Relaxed structures from a DFT study of Ir on Hf's site in HfO2 (P21/c)

They can include metastable forms, forms that only their symmetry keeps from distorting, and reference structures, such as a clean host or a free molecule. Many lattices were held, and may come from another functional. Learned potentials proposed many of the starting structures, and made any amorphous part.

A supercell with the defect (47 Hf, 1 Ir and 96 O atoms, charge -3), relaxed in r2SCAN:
144
Lattice="-4.2489 10.3633 -5.2169 4.2489 10.3633 5.2169 11.0918 -5.1816 -5.2374" pbc="T T T"
O 5.915 6.68 -7.755
O 6.494 3.697 -7.652
O 6.709 9.086 -7.727
O 8.475 0.839 -7.046
O 3.299 6.008 -6.997
O 8.482 11.252 -7.027
Hf 5.141 4.993 -6.785
O 8.418 6.022 -6.798
Hf 5.095 10.14 -6.757
Hf 7.292 2.357 -6.34
Hf 2.186 7.545 -6.309
Hf 7.267 7.526 -6.33
O 9.048 3.398 -6.103
O -1.123 8.55 -6.123
O 9.004 -1.708 -6.025
O 3.9 3.484 -6.022
O 3.905 8.632 -6.03
O 9.025 8.643 -6.049
O 10.662 -3.844 -5.382
O 5.73 1.252 -5.353
O 10.846 1.258 -5.355
O 10.848 6.429 -5.35
O 0.624 6.417 -5.329
O 5.712 6.417 -5.25
O 0.614 11.627 -5.332
O 5.724 11.622 -5.349
O 10.848 11.561 -5.344
O 6.238 3.921 -5.086
O 1.13 9.113 -5.12
O 6.2 9.116 -5.116
Ir -3.109 10.572 -4.588
O 8.049 1.728 -4.413
O 2.916 6.912 -4.394
O 2.925 12.084 -4.416
O 8.024 12.084 -4.419
O 7.989 6.978 -4.33
Hf 4.658 2.823 -4.154
Hf 9.772 2.813 -4.171
Hf 9.756 7.968 -4.154
O -2.213 12.333 -4.246
Hf 9.806 -2.41 -4.083
Hf -0.458 8.003 -4.149
Hf 4.65 7.981 -4.136
Hf -0.448 13.212 -4.114
Hf 4.65 13.163 -4.149
Hf 9.748 13.181 -4.095
Hf 6.887 0.214 -3.71
Hf 11.989 0.227 -3.722
Hf 1.744 5.389 -3.683
Hf 6.863 5.406 -3.696
Hf 11.986 5.384 -3.715
Hf 1.733 10.573 -3.696
Hf 6.872 10.573 -3.717
Hf 11.989 10.564 -3.727
Hf 6.862 15.773 -3.695
O -1.56 9.61 -3.591
O 8.602 4.333 -3.458
O 8.599 -0.863 -3.417
O 3.474 4.316 -3.412
O 3.474 9.503 -3.426
O 8.599 9.505 -3.442
O 3.479 14.675 -3.434
O 8.546 14.689 -3.429
O 10.412 11.613 -2.758
O 5.34 1.341 -2.743
O 10.411 1.351 -2.747
O 0.179 6.514 -2.724
O 5.288 6.528 -2.692
O 10.406 6.493 -2.743
O 0.198 11.72 -2.714
O 5.303 11.692 -2.742
O 5.266 16.884 -2.731
O 5.802 -1.335 -2.514
O 0.674 3.821 -2.491
O 10.899 3.848 -2.519
O 5.783 3.854 -2.495
O 0.67 9.023 -2.525
O 5.792 9.026 -2.509
O 10.902 8.991 -2.519
O 0.69 14.22 -2.481
O 5.772 14.201 -2.51
O 2.659 1.009 -1.961
O 7.618 0.86 -1.799
O 7.596 6.019 -1.776
O 12.73 6.048 -1.827
O 2.49 6.058 -1.793
O 2.508 11.232 -1.81
O 7.621 11.225 -1.825
O 2.488 16.356 -1.788
Hf -1.029 10.196 -1.61
Hf 4.218 -0.214 -1.545
Hf -0.885 4.932 -1.51
Hf 4.218 4.975 -1.518
Hf 9.338 4.965 -1.54
Hf 9.349 10.136 -1.549
Hf 4.224 10.15 -1.538
Hf -0.899 15.328 -1.506
Hf 4.219 15.313 -1.52
Hf 6.432 2.37 -1.099
Hf 11.556 2.388 -1.1
Hf 11.579 7.542 -1.095
Hf 1.297 7.583 -1.096
Hf 6.433 7.555 -1.089
Hf 1.317 12.723 -1.075
Hf 6.464 12.746 -1.106
Hf 1.33 17.919 -1.099
Hf 1.379 2.305 -0.999
O 8.164 3.44 -0.838
O 3.077 3.478 -0.802
O 13.206 3.505 -0.798
O 8.16 8.624 -0.836
O 3.043 8.652 -0.819
O 3.057 13.8 -0.805
O 4.86 6.444 -0.101
O 9.967 6.439 -0.134
O 4.882 11.619 -0.129
O 0.152 19.251 0.048
O 0.247 3.949 0.12
O 5.399 3.946 0.105
O 10.449 3.933 0.1
O 0.244 9.105 0.109
O 5.363 9.109 0.084
O 10.467 9.115 0.093
O 0.263 14.254 0.12
O 5.363 14.276 0.116
O 7.211 12.075 0.738
O 2.057 6.946 0.807
O 7.173 6.916 0.815
O 12.25 6.938 0.824
O 2.087 12.059 0.804
O 2.075 17.269 0.807
Hf 3.792 8.001 1.084
Hf 8.912 7.99 1.072
Hf 3.809 13.15 1.102
Hf 6.006 5.401 1.528
Hf 6.025 10.597 1.502
O 2.682 4.432 1.774
O 2.629 9.49 1.82
O 7.746 9.499 1.763
O 2.618 14.649 1.8
O 4.448 6.542 2.504
O 4.467 11.663 2.485
O 4.982 9.034 2.687
Hf 3.411 10.139 3.73
